Relaxed structures from a DFT study of the etch step (*N)2(*NH)Si(OH) + HF(g) → (*N)2SiF(OH)···*NH2 (HF adding across the Si-N back bond (to *NH), with a neighbouring group of the surface as the proton's relay) on β-Si3N4(0001) with 6.0 OH and 6.0 NH per nm²

They can include metastable forms, forms that only their symmetry keeps from distorting, and reference structures, such as a clean host or a free molecule. Many lattices were held, and may come from another functional. Learned potentials proposed many of the starting structures, and made any amorphous part.

A slab (1 F, 37 H, 60 N, 9 O and 45 Si atoms), relaxed in r2SCAN+rVV10 with the first 60 atoms held:
152
Lattice="13.1581 0 0 -6.5791 11.3953 0 0 0 22.5" pbc="T T F"
H 10.907 0.976 6
H 6.859 1.361 6
H 1.971 1.461 6
H 4.328 4.775 6
H 0.28 5.159 6
H 8.55 5.26 6
H -2.251 8.573 6
H 6.859 8.958 6
H 1.971 9.058 6
H 4.546 1.866 6.36
H -0.657 2.727 6.36
H 9.269 3.005 6.359
H -2.033 5.664 6.36
H 5.922 6.525 6.36
H 2.689 6.803 6.359
H 4.546 9.463 6.36
H -0.657 10.323 6.36
H -3.89 10.602 6.359
N 8.772 0 7.197
Si 10.487 0.212 7.197
Si 7.731 1.379 7.197
Si 1.52 2.207 7.197
N -0.203 2.392 7.197
N 4.609 2.426 7.197
N 8.752 2.779 7.197
N 2.193 3.798 7.197
Si 3.908 4.011 7.197
Si 1.152 5.177 7.197
Si 8.099 6.006 7.197
N -1.97 6.225 7.197
N 6.376 6.191 7.197
N 2.173 6.577 7.197
N -4.386 7.597 7.197
Si -2.672 7.809 7.197
Si 7.731 8.975 7.197
Si 1.52 9.804 7.197
N -0.203 9.989 7.197
N 4.609 10.023 7.197
N -4.406 10.375 7.197
N 4.386 0 8.649
N 10.985 1.02 8.649
N 1.97 1.372 8.649
N 6.783 1.406 8.649
Si 5.059 1.591 8.649
Si -1.152 2.42 8.649
Si 9.251 3.586 8.649
N -2.193 3.799 8.649
N 4.406 4.818 8.649
N 0.203 5.205 8.649
N 8.549 5.171 8.649
Si -1.52 5.389 8.649
Si 5.427 6.218 8.649
Si 2.672 7.384 8.649
N 4.386 7.597 8.649
N -2.173 8.617 8.649
N 1.97 8.969 8.649
N 6.782 9.003 8.649
Si 5.059 9.188 8.649
Si -1.152 10.017 8.649
Si -3.908 11.183 8.649
Si 10.492 0.2 10.097
Si 7.738 1.386 10.098
Si 1.503 2.21 10.097
N -0.222 2.396 10.1
N 4.615 2.407 10.1
N 8.76 2.792 10.101
N 2.193 3.798 10.117
Si 3.913 3.994 10.096
Si 1.161 5.189 10.098
Si 8.088 6.011 10.099
N -1.964 6.211 10.097
N 6.361 6.195 10.098
N 2.185 6.59 10.099
N -4.386 7.601 10.12
Si -2.665 7.797 10.097
Si 7.74 8.991 10.097
Si 1.503 9.806 10.098
N -0.222 9.989 10.1
N 4.614 10.007 10.096
N -4.394 10.391 10.1
N 2.195 11.393 10.118
N 10.994 0.997 11.55
N 1.938 1.378 11.55
N 6.795 1.387 11.541
N 4.416 4.793 11.545
N 0.221 5.227 11.55
N 6.797 9.031 11.548
Si 5.082 1.582 11.561
Si -1.171 2.414 11.563
Si 9.239 3.604 11.567
N -2.195 3.804 11.64
N 8.534 5.19 11.557
Si -1.5 5.385 11.558
Si 5.411 6.203 11.556
Si 2.664 7.404 11.561
N -2.163 8.59 11.551
N 1.941 8.974 11.55
Si 5.075 9.184 11.557
Si -1.165 10.003 11.565
Si -3.917 11.206 11.563
N 4.385 7.597 11.654
N -2.197 11.393 11.663
N 8.722 2.736 12.933
Si 10.458 0.222 13.006
Si 7.729 1.37 13.015
Si 1.534 2.224 13.016
N -0.174 2.417 12.975
N 4.569 2.444 12.961
Si 3.892 4.018 13.011
Si 1.153 5.162 13.018
Si 8.106 6.028 13.006
N -2.016 6.236 12.966
N 6.405 6.23 12.963
N 2.183 6.534 12.967
Si -2.688 7.813 13.014
Si 7.726 8.968 13.014
Si 1.534 9.813 13.02
N -0.17 10.013 12.974
N 4.555 10.038 12.958
N -4.405 10.34 12.973
N 2.194 3.802 13.137
N -4.391 7.61 13.15
N 8.77 0.002 13.159
H 4.121 1.824 13.637
H -2.44 5.584 13.628
H 2.957 6.437 13.628
H 6.096 6.954 13.614
H 4.084 9.417 13.619
H -3.629 10.239 13.629
H -0.471 10.735 13.632
H -0.498 3.115 13.651
H 9.039 3.15 13.807
H 11.988 1.277 14.115
H 1.875 0.439 14.236
H 5.275 5.193 14.225
H 1.874 8.027 14.239
H -1.315 8.991 14.249
H 6.005 9.553 14.238
O 11.061 1.016 14.323
O 6.757 1.321 14.327
O 2.055 1.391 14.32
H 6.055 1.989 14.283
O 4.355 4.889 14.311
O 0.196 5.119 14.333
O 8.599 5.143 14.294
H -0.551 5.735 14.287
O -2.233 8.676 14.324
O 6.742 8.922 14.317
O 2.061 8.979 14.32
H 10.734 2.445 14.912
F 10.714 3.385 15.111
H 8.737 5.61 15.123

A slab (1 F, 37 H, 60 N, 9 O and 45 Si atoms), relaxed in r2SCAN+rVV10 with the first 60 atoms held:
152
Lattice="13.1581 0 0 -6.5791 11.3953 0 0 0 22.5" pbc="T T F"
H 10.907 0.976 6
H 6.859 1.361 6
H 1.971 1.461 6
H 4.328 4.775 6
H 0.28 5.159 6
H 8.55 5.26 6
H -2.251 8.573 6
H 6.859 8.958 6
H 1.971 9.058 6
H 4.546 1.866 6.36
H -0.657 2.727 6.36
H 9.269 3.005 6.359
H -2.033 5.664 6.36
H 5.922 6.525 6.36
H 2.689 6.803 6.359
H 4.546 9.463 6.36
H -0.657 10.323 6.36
H -3.89 10.602 6.359
N 8.772 0 7.197
Si 10.487 0.212 7.197
Si 7.731 1.379 7.197
Si 1.52 2.207 7.197
N -0.203 2.392 7.197
N 4.609 2.426 7.197
N 8.752 2.779 7.197
N 2.193 3.798 7.197
Si 3.908 4.011 7.197
Si 1.152 5.177 7.197
Si 8.099 6.006 7.197
N -1.97 6.225 7.197
N 6.376 6.191 7.197
N 2.173 6.577 7.197
N -4.386 7.597 7.197
Si -2.672 7.809 7.197
Si 7.731 8.975 7.197
Si 1.52 9.804 7.197
N -0.203 9.989 7.197
N 4.609 10.023 7.197
N -4.406 10.375 7.197
N 4.386 0 8.649
N 10.985 1.02 8.649
N 1.97 1.372 8.649
N 6.783 1.406 8.649
Si 5.059 1.591 8.649
Si -1.152 2.42 8.649
Si 9.251 3.586 8.649
N -2.193 3.799 8.649
N 4.406 4.818 8.649
N 0.203 5.205 8.649
N 8.549 5.171 8.649
Si -1.52 5.389 8.649
Si 5.427 6.218 8.649
Si 2.672 7.384 8.649
N 4.386 7.597 8.649
N -2.173 8.617 8.649
N 1.97 8.969 8.649
N 6.782 9.003 8.649
Si 5.059 9.188 8.649
Si -1.152 10.017 8.649
Si -3.908 11.183 8.649
Si 10.502 0.194 10.102
Si 7.742 1.381 10.092
Si 1.517 2.192 10.136
N -0.221 2.408 10.107
N 4.617 2.412 10.094
N 8.762 2.785 10.093
N 2.19 3.787 10.109
Si 3.907 3.995 10.095
Si 1.161 5.176 10.092
Si 8.073 6.01 10.099
N -1.972 6.215 10.086
N 6.347 6.187 10.106
N 2.182 6.582 10.094
N 8.769 7.594 10.12
Si -2.67 7.801 10.096
Si 7.743 8.99 10.099
Si 1.506 9.8 10.099
N -0.215 9.993 10.096
N 4.626 10.006 10.109
N -4.384 10.38 10.089
N 2.205 11.39 10.125
N 6.809 1.418 11.541
Si -1.217 2.452 11.507
N 0.206 5.204 11.536
Si -1.51 5.407 11.543
N -2.143 8.575 11.546
N 1.941 8.958 11.547
N 4.399 0.005 11.636
N 11.012 1.002 11.572
N 1.907 1.339 11.592
Si 5.086 1.592 11.556
Si 9.211 3.612 11.552
N 10.926 3.828 11.615
N 4.376 4.788 11.551
N 8.491 5.171 11.552
Si 5.397 6.179 11.573
Si 2.668 7.386 11.559
N 6.811 9.022 11.555
Si 5.095 9.171 11.569
Si -1.166 10 11.558
Si -3.902 11.185 11.561
N 4.386 7.591 11.664
N -4.282 10.227 12.907
Si 10.465 0.192 13.01
Si 7.73 1.345 13.007
N 4.609 2.451 12.958
N -0.295 2.621 13.036
N 8.765 2.712 12.951
Si 3.812 3.967 13.001
Si 1.173 5.11 12.99
Si 8.092 6.001 13.026
N -2.016 6.237 12.961
N 6.389 6.194 12.984
N 2.185 6.495 12.955
Si -2.697 7.818 13.015
Si 7.763 8.953 13.017
Si 1.528 9.795 13.01
N -0.171 10.009 12.969
N 4.565 10.021 12.98
N 2.113 3.692 13.101
N 2.191 11.378 13.133
Si 1.456 1.976 13.188
N 8.768 7.565 13.155
H -0.42 3.565 13.424
H 4.108 1.836 13.611
H -2.492 5.613 13.614
H 2.959 6.393 13.616
H 6.081 6.907 13.647
H 4.073 9.387 13.612
H -0.474 10.723 13.633
F 0.516 0.589 13.704
H -0.853 2.036 13.678
H 9.489 2.716 13.666
H -3.595 10.26 13.653
H 6.004 1.939 14.199
H -0.558 5.788 14.161
H 1.878 8.01 14.237
H -1.294 8.96 14.245
H 6.069 9.602 14.205
O 10.957 1.064 14.329
O 6.753 1.322 14.312
H 8.346 4.236 14.313
O 4.245 4.865 14.304
O 0.148 5.123 14.275
H 5.172 5.149 14.252
O 8.623 5.164 14.328
O -2.21 8.647 14.334
O 6.772 8.94 14.315
O 2.062 8.963 14.311
O 2.494 1.6 14.454
H 11.597 0.611 14.89
H 2.242 0.762 14.857

A slab (1 F, 37 H, 60 N, 9 O and 45 Si atoms), relaxed in r2SCAN+rVV10 with the first 60 atoms held:
152
Lattice="13.1581 0 0 -6.5791 11.3953 0 0 0 22.5" pbc="T T F"
H 10.907 0.976 6
H 6.859 1.361 6
H 1.971 1.461 6
H 4.328 4.775 6
H 0.28 5.159 6
H 8.55 5.26 6
H -2.251 8.573 6
H 6.859 8.958 6
H 1.971 9.058 6
H 4.546 1.866 6.36
H -0.657 2.727 6.36
H 9.269 3.005 6.359
H -2.033 5.664 6.36
H 5.922 6.525 6.36
H 2.689 6.803 6.359
H 4.546 9.463 6.36
H -0.657 10.323 6.36
H -3.89 10.602 6.359
N 8.772 0 7.197
Si 10.487 0.212 7.197
Si 7.731 1.379 7.197
Si 1.52 2.207 7.197
N -0.203 2.392 7.197
N 4.609 2.426 7.197
N 8.752 2.779 7.197
N 2.193 3.798 7.197
Si 3.908 4.011 7.197
Si 1.152 5.177 7.197
Si 8.099 6.006 7.197
N -1.97 6.225 7.197
N 6.376 6.191 7.197
N 2.173 6.577 7.197
N -4.386 7.597 7.197
Si -2.672 7.809 7.197
Si 7.731 8.975 7.197
Si 1.52 9.804 7.197
N -0.203 9.989 7.197
N 4.609 10.023 7.197
N -4.406 10.375 7.197
N 4.386 0 8.649
N 10.985 1.02 8.649
N 1.97 1.372 8.649
N 6.783 1.406 8.649
Si 5.059 1.591 8.649
Si -1.152 2.42 8.649
Si 9.251 3.586 8.649
N -2.193 3.799 8.649
N 4.406 4.818 8.649
N 0.203 5.205 8.649
N 8.549 5.171 8.649
Si -1.52 5.389 8.649
Si 5.427 6.218 8.649
Si 2.672 7.384 8.649
N 4.386 7.597 8.649
N -2.173 8.617 8.649
N 1.97 8.969 8.649
N 6.782 9.003 8.649
Si 5.059 9.188 8.649
Si -1.152 10.017 8.649
Si -3.908 11.183 8.649
Si 10.501 0.194 10.102
Si 7.742 1.383 10.092
Si 1.522 2.194 10.137
N -0.219 2.405 10.111
N 4.618 2.415 10.089
N 8.762 2.785 10.093
N 2.189 3.791 10.11
Si 3.906 3.996 10.091
Si 1.159 5.179 10.093
Si 8.072 6.009 10.099
N -1.973 6.216 10.084
N 6.346 6.185 10.107
N 2.182 6.584 10.095
N 8.769 7.593 10.117
Si -2.67 7.802 10.097
Si 7.741 8.986 10.098
Si 1.505 9.8 10.099
N -0.216 9.992 10.097
N 4.626 10.007 10.109
N -4.385 10.377 10.091
N 2.203 11.391 10.126
N 6.808 1.426 11.54
Si 5.085 1.586 11.543
Si -1.223 2.454 11.509
N 0.201 5.207 11.536
Si -1.517 5.412 11.544
N -2.146 8.576 11.547
N 1.94 8.961 11.548
N 4.403 0.006 11.621
N 11.005 1.005 11.573
N 1.94 1.356 11.591
Si 9.209 3.613 11.552
N 10.923 3.83 11.612
N 4.379 4.783 11.551
N 8.485 5.169 11.552
Si 5.397 6.181 11.574
Si 2.666 7.39 11.559
N 6.81 9.007 11.552
Si 5.097 9.171 11.569
Si -1.169 9.997 11.559
Si -3.898 11.183 11.559
N 4.385 7.59 11.664
N -4.271 10.222 12.902
Si 10.463 0.191 13.009
Si 7.728 1.347 13.008
N 4.578 2.43 12.952
N 8.764 2.713 12.951
Si 3.796 3.962 12.982
Si 1.164 5.119 12.99
Si 8.089 6.002 13.027
N -2.028 6.243 12.955
N 6.382 6.188 12.991
N 2.184 6.498 12.955
Si -2.705 7.834 13.025
Si 7.764 8.959 13.017
Si 1.524 9.798 13.011
N -0.173 10.009 12.967
N 4.561 10.021 12.977
N -0.316 2.626 13.052
N 2.099 3.697 13.111
N 2.188 11.38 13.136
Si 1.41 1.953 13.179
N 8.76 7.565 13.151
H -0.435 3.572 13.435
F 0.489 0.542 13.533
H 4.08 1.778 13.561
H -2.501 5.619 13.611
H 2.954 6.402 13.618
H 6.077 6.907 13.649
H 4.078 9.385 13.614
H -0.491 10.705 13.643
H -0.876 2.036 13.691
H 9.49 2.713 13.663
H -3.879 10.541 13.783
H 5.991 1.942 14.176
H -0.571 5.799 14.154
H 1.867 8.016 14.243
H 6.094 9.64 14.218
O 10.956 1.07 14.326
O 6.745 1.335 14.308
H 8.351 4.232 14.304
O 4.242 4.825 14.309
O 0.14 5.14 14.276
H 5.166 5.121 14.251
O 8.619 5.162 14.328
H -1.287 8.93 14.278
O 2.058 8.967 14.313
O 6.779 8.958 14.317
O -2.199 8.613 14.36
O 2.314 1.567 14.54
H 11.528 0.597 14.94
H 2.651 2.351 14.987

A slab (1 F, 37 H, 60 N, 9 O and 45 Si atoms), relaxed in r2SCAN+rVV10 with the first 60 atoms held:
152
Lattice="13.1581 0 0 -6.5791 11.3953 0 0 0 22.5" pbc="T T F"
H 10.907 0.976 6
H 6.859 1.361 6
H 1.971 1.461 6
H 4.328 4.775 6
H 0.28 5.159 6
H 8.55 5.26 6
H -2.251 8.573 6
H 6.859 8.958 6
H 1.971 9.058 6
H 4.546 1.866 6.36
H -0.657 2.727 6.36
H 9.269 3.005 6.359
H -2.033 5.664 6.36
H 5.922 6.525 6.36
H 2.689 6.803 6.359
H 4.546 9.463 6.36
H -0.657 10.323 6.36
H -3.89 10.602 6.359
N 8.772 0 7.197
Si 10.487 0.212 7.197
Si 7.731 1.379 7.197
Si 1.52 2.207 7.197
N -0.203 2.392 7.197
N 4.609 2.426 7.197
N 8.752 2.779 7.197
N 2.193 3.798 7.197
Si 3.908 4.011 7.197
Si 1.152 5.177 7.197
Si 8.099 6.006 7.197
N -1.97 6.225 7.197
N 6.376 6.191 7.197
N 2.173 6.577 7.197
N -4.386 7.597 7.197
Si -2.672 7.809 7.197
Si 7.731 8.975 7.197
Si 1.52 9.804 7.197
N -0.203 9.989 7.197
N 4.609 10.023 7.197
N -4.406 10.375 7.197
N 4.386 0 8.649
N 10.985 1.02 8.649
N 1.97 1.372 8.649
N 6.783 1.406 8.649
Si 5.059 1.591 8.649
Si -1.152 2.42 8.649
Si 9.251 3.586 8.649
N -2.193 3.799 8.649
N 4.406 4.818 8.649
N 0.203 5.205 8.649
N 8.549 5.171 8.649
Si -1.52 5.389 8.649
Si 5.427 6.218 8.649
Si 2.672 7.384 8.649
N 4.386 7.597 8.649
N -2.173 8.617 8.649
N 1.97 8.969 8.649
N 6.782 9.003 8.649
Si 5.059 9.188 8.649
Si -1.152 10.017 8.649
Si -3.908 11.183 8.649
Si 10.5 0.192 10.1
Si 7.743 1.384 10.093
Si 1.519 2.191 10.134
N -0.218 2.406 10.103
N 4.619 2.411 10.095
N 8.764 2.787 10.095
N 2.193 3.785 10.111
Si 3.911 3.994 10.095
Si 1.161 5.172 10.094
Si 8.074 6.009 10.101
N -1.965 6.22 10.087
N 6.348 6.186 10.105
N 2.179 6.581 10.095
N 8.767 7.594 10.117
Si -2.673 7.805 10.095
Si 7.743 8.99 10.099
Si 1.505 9.801 10.098
N -0.216 9.993 10.096
N 4.623 10.005 10.107
N -4.387 10.383 10.088
N 2.204 11.391 10.125
N 6.812 1.419 11.543
Si -1.222 2.45 11.496
N 0.209 5.184 11.546
Si -1.512 5.416 11.549
N -2.171 8.598 11.536
N 1.942 8.959 11.547
N 4.398 0.008 11.636
N 11.013 0.998 11.57
N 1.909 1.34 11.592
Si 5.09 1.59 11.556
Si 9.216 3.618 11.555
N 10.932 3.828 11.608
N 4.382 4.787 11.553
N 8.494 5.173 11.555
Si 5.405 6.18 11.574
Si 2.669 7.389 11.555
N 6.81 9.027 11.554
Si 5.094 9.17 11.565
Si -1.171 10 11.555
Si -3.901 11.183 11.561
N 4.387 7.589 11.662
N 8.77 2.712 12.949
N -2 6.276 12.921
N -4.289 10.239 12.916
Si 10.466 0.19 13.01
Si 7.735 1.348 13.009
N 4.612 2.445 12.963
N -0.297 2.622 13.028
Si 3.824 3.965 12.998
Si 1.183 5.112 12.978
Si 8.109 6.003 13.037
N 6.397 6.197 12.982
N 2.193 6.495 12.956
Si -2.697 7.82 13.01
Si 7.76 8.958 13.019
Si 1.526 9.798 13.009
N -0.17 10.012 12.961
N 4.561 10.016 12.976
N 2.124 3.692 13.106
N 2.194 11.379 13.14
Si 1.453 1.974 13.18
N 8.766 7.576 13.156
H -0.436 3.57 13.385
H 4.108 1.83 13.611
H 2.981 6.385 13.598
H 6.094 6.918 13.639
H 4.062 9.384 13.605
H -3.575 10.236 13.638
H -0.485 10.71 13.636
F 0.499 0.588 13.692
H -0.865 2.047 13.67
H 9.473 2.751 13.682
H -1.988 5.749 13.786
H 6.009 1.944 14.197
H 5.175 5.171 14.235
H 1.869 8.002 14.206
H 6.044 9.59 14.184
O 10.983 1.035 14.34
O 6.76 1.33 14.316
O 4.253 4.866 14.303
O 0.142 5.138 14.276
O -2.221 8.653 14.334
H -1.29 8.919 14.272
O 6.761 8.946 14.312
O 2.054 8.954 14.305
H 8.284 4.253 14.354
O 8.591 5.169 14.355
O 2.465 1.607 14.47
H 11.707 0.59 14.799
H 2.23 0.747 14.836
H 0.563 4.831 15.087

A slab (1 F, 37 H, 60 N, 9 O and 45 Si atoms), relaxed in r2SCAN+rVV10 with the first 60 atoms held:
152
Lattice="13.1581 0 0 -6.5791 11.3953 0 0 0 22.5" pbc="T T F"
H 10.907 0.976 6
H 6.859 1.361 6
H 1.971 1.461 6
H 4.328 4.775 6
H 0.28 5.159 6
H 8.55 5.26 6
H -2.251 8.573 6
H 6.859 8.958 6
H 1.971 9.058 6
H 4.546 1.866 6.36
H -0.657 2.727 6.36
H 9.269 3.005 6.359
H -2.033 5.664 6.36
H 5.922 6.525 6.36
H 2.689 6.803 6.359
H 4.546 9.463 6.36
H -0.657 10.323 6.36
H -3.89 10.602 6.359
N 8.772 0 7.197
Si 10.487 0.212 7.197
Si 7.731 1.379 7.197
Si 1.52 2.207 7.197
N -0.203 2.392 7.197
N 4.609 2.426 7.197
N 8.752 2.779 7.197
N 2.193 3.798 7.197
Si 3.908 4.011 7.197
Si 1.152 5.177 7.197
Si 8.099 6.006 7.197
N -1.97 6.225 7.197
N 6.376 6.191 7.197
N 2.173 6.577 7.197
N -4.386 7.597 7.197
Si -2.672 7.809 7.197
Si 7.731 8.975 7.197
Si 1.52 9.804 7.197
N -0.203 9.989 7.197
N 4.609 10.023 7.197
N -4.406 10.375 7.197
N 4.386 0 8.649
N 10.985 1.02 8.649
N 1.97 1.372 8.649
N 6.783 1.406 8.649
Si 5.059 1.591 8.649
Si -1.152 2.42 8.649
Si 9.251 3.586 8.649
N -2.193 3.799 8.649
N 4.406 4.818 8.649
N 0.203 5.205 8.649
N 8.549 5.171 8.649
Si -1.52 5.389 8.649
Si 5.427 6.218 8.649
Si 2.672 7.384 8.649
N 4.386 7.597 8.649
N -2.173 8.617 8.649
N 1.97 8.969 8.649
N 6.782 9.003 8.649
Si 5.059 9.188 8.649
Si -1.152 10.017 8.649
Si -3.908 11.183 8.649
Si 10.502 0.194 10.102
Si 7.742 1.381 10.092
Si 1.517 2.192 10.136
N -0.221 2.408 10.107
N 4.617 2.412 10.094
N 8.762 2.785 10.093
N 2.19 3.787 10.109
Si 3.907 3.995 10.095
Si 1.161 5.176 10.092
Si 8.073 6.01 10.099
N -1.972 6.215 10.086
N 6.347 6.187 10.106
N 2.182 6.582 10.094
N 8.769 7.594 10.12
Si -2.67 7.801 10.096
Si 7.743 8.99 10.099
Si 1.506 9.8 10.099
N -0.215 9.993 10.096
N 4.626 10.006 10.109
N -4.383 10.38 10.089
N 2.205 11.39 10.125
N 6.809 1.418 11.54
Si -1.217 2.452 11.507
N 0.206 5.204 11.536
Si -1.51 5.407 11.543
N -2.143 8.575 11.546
N 1.941 8.958 11.547
N 4.399 0.005 11.636
N 11.012 1.002 11.572
N 1.908 1.339 11.592
Si 5.086 1.592 11.556
Si 9.211 3.612 11.552
N 10.926 3.828 11.615
N 4.376 4.788 11.551
N 8.491 5.171 11.552
Si 5.397 6.179 11.573
Si 2.668 7.386 11.559
N 6.811 9.022 11.555
Si 5.095 9.171 11.569
Si -1.166 10 11.558
Si -3.902 11.185 11.561
N 4.386 7.591 11.664
N -4.282 10.226 12.907
Si 10.464 0.192 13.01
Si 7.73 1.345 13.007
N 4.609 2.451 12.958
N -0.295 2.62 13.036
N 8.765 2.712 12.951
Si 3.812 3.967 13.001
Si 1.173 5.11 12.99
Si 8.092 6.001 13.026
N -2.017 6.237 12.96
N 6.389 6.195 12.984
N 2.185 6.495 12.955
Si -2.697 7.818 13.015
Si 7.763 8.953 13.017
Si 1.528 9.795 13.01
N -0.171 10.009 12.969
N 4.565 10.021 12.98
N 2.113 3.692 13.101
N 2.191 11.377 13.133
Si 1.456 1.976 13.188
N 8.768 7.565 13.155
H -0.421 3.564 13.424
H 4.108 1.837 13.611
H -2.491 5.613 13.614
H 2.959 6.393 13.616
H 6.081 6.907 13.647
H 4.072 9.387 13.612
H -0.474 10.723 13.633
F 0.517 0.589 13.704
H -0.852 2.034 13.678
H 9.488 2.716 13.666
H -3.595 10.26 13.653
H 6.004 1.939 14.199
H -0.556 5.788 14.163
H 1.879 8.01 14.236
H -1.294 8.961 14.244
H 6.07 9.603 14.205
O 10.956 1.067 14.328
O 6.753 1.322 14.312
H 8.345 4.236 14.314
O 4.245 4.866 14.304
O 0.149 5.122 14.275
H 5.172 5.15 14.252
O 8.623 5.164 14.328
O -2.209 8.647 14.334
O 6.772 8.94 14.315
O 2.062 8.963 14.31
O 2.496 1.6 14.454
H 11.585 0.611 14.898
H 2.244 0.763 14.857

A slab (1 F, 37 H, 60 N, 9 O and 45 Si atoms), relaxed in r2SCAN+rVV10 with the first 60 atoms held:
152
Lattice="13.1581 0 0 -6.5791 11.3953 0 0 0 22.5" pbc="T T F"
H 10.907 0.976 6
H 6.859 1.361 6
H 1.971 1.461 6
H 4.328 4.775 6
H 0.28 5.159 6
H 8.55 5.26 6
H -2.251 8.573 6
H 6.859 8.958 6
H 1.971 9.058 6
H 4.546 1.866 6.36
H -0.657 2.727 6.36
H 9.269 3.005 6.359
H -2.033 5.664 6.36
H 5.922 6.525 6.36
H 2.689 6.803 6.359
H 4.546 9.463 6.36
H -0.657 10.323 6.36
H -3.89 10.602 6.359
N 8.772 0 7.197
Si 10.487 0.212 7.197
Si 7.731 1.379 7.197
Si 1.52 2.207 7.197
N -0.203 2.392 7.197
N 4.609 2.426 7.197
N 8.752 2.779 7.197
N 2.193 3.798 7.197
Si 3.908 4.011 7.197
Si 1.152 5.177 7.197
Si 8.099 6.006 7.197
N -1.97 6.225 7.197
N 6.376 6.191 7.197
N 2.173 6.577 7.197
N -4.386 7.597 7.197
Si -2.672 7.809 7.197
Si 7.731 8.975 7.197
Si 1.52 9.804 7.197
N -0.203 9.989 7.197
N 4.609 10.023 7.197
N -4.406 10.375 7.197
N 4.386 0 8.649
N 10.985 1.02 8.649
N 1.97 1.372 8.649
N 6.783 1.406 8.649
Si 5.059 1.591 8.649
Si -1.152 2.42 8.649
Si 9.251 3.586 8.649
N -2.193 3.799 8.649
N 4.406 4.818 8.649
N 0.203 5.205 8.649
N 8.549 5.171 8.649
Si -1.52 5.389 8.649
Si 5.427 6.218 8.649
Si 2.672 7.384 8.649
N 4.386 7.597 8.649
N -2.173 8.617 8.649
N 1.97 8.969 8.649
N 6.782 9.003 8.649
Si 5.059 9.188 8.649
Si -1.152 10.017 8.649
Si -3.908 11.183 8.649
Si 10.491 0.186 10.088
Si 7.744 1.378 10.088
N -0.216 2.394 10.094
N 4.622 2.419 10.09
N 8.771 2.778 10.091
N 2.194 3.787 10.118
Si 3.909 3.999 10.092
Si 1.164 5.172 10.095
Si 8.083 6.014 10.094
N -1.959 6.21 10.098
N 6.359 6.198 10.094
N 2.174 6.586 10.097
N -4.382 7.599 10.117
Si -2.663 7.8 10.101
Si 7.745 8.995 10.097
Si 1.493 9.797 10.099
N -0.227 9.994 10.103
N 4.617 10.004 10.1
N -4.403 10.405 10.108
N 2.198 11.383 10.12
Si 1.522 2.187 10.159
N 6.812 1.4 11.531
Si 5.092 1.602 11.55
Si -1.2 2.414 11.494
Si 9.231 3.602 11.548
N 4.392 4.825 11.524
N 8.51 5.163 11.54
N 6.788 8.978 11.534
N 10.996 0.985 11.558
N 10.954 3.801 11.642
N 0.222 5.179 11.551
Si -1.498 5.391 11.558
Si 5.411 6.208 11.552
Si 2.656 7.39 11.561
N -2.163 8.59 11.553
N 1.927 8.96 11.552
Si 5.082 9.167 11.553
Si -1.19 10.017 11.565
Si -3.937 11.223 11.596
N 4.378 0.022 11.652
N 1.918 1.395 11.653
N 4.374 7.595 11.659
N 4.706 2.524 12.94
N 8.764 2.709 12.945
N -4.436 10.266 12.915
Si 10.437 0.182 12.984
Si 7.722 1.346 13.001
N -0.217 2.406 12.964
Si 3.914 4.035 12.993
Si 1.176 5.127 13.014
Si 8.105 5.991 13.014
N -2.016 6.238 12.961
N 6.405 6.204 12.96
N 2.172 6.522 12.972
Si -2.7 7.823 13.023
Si 7.724 8.915 13.002
Si 1.502 9.791 13.014
N -0.191 10.018 12.974
N 4.556 10.019 12.964
N 8.766 7.559 13.148
N 2.175 11.37 13.148
N 2.22 3.779 13.157
Si 1.634 2.154 13.328
H -0.42 3.255 13.514
H -0.649 1.71 13.592
H 4.198 1.884 13.575
H 9.522 2.664 13.623
H -2.485 5.616 13.622
H 2.955 6.418 13.621
H 6.106 6.92 13.624
H 4.067 9.382 13.597
H -0.497 10.728 13.64
H -3.918 10.497 13.754
O 2.81 1.16 14.062
H 6.03 1.972 14.198
H 8.393 4.199 14.237
H 5.263 5.219 14.239
H -0.574 5.719 14.182
H 1.869 8.016 14.245
H 6.016 9.521 14.216
O 10.985 1.088 14.258
O 6.76 1.333 14.317
O 4.338 4.925 14.301
O 0.145 5.068 14.281
O 8.618 5.141 14.312
O -2.225 8.642 14.347
O 6.731 8.87 14.303
H -1.318 8.977 14.258
O 2.044 8.97 14.32
F 0.965 2.202 14.903
H 2.631 1.163 15.009
H 10.787 0.77 15.144
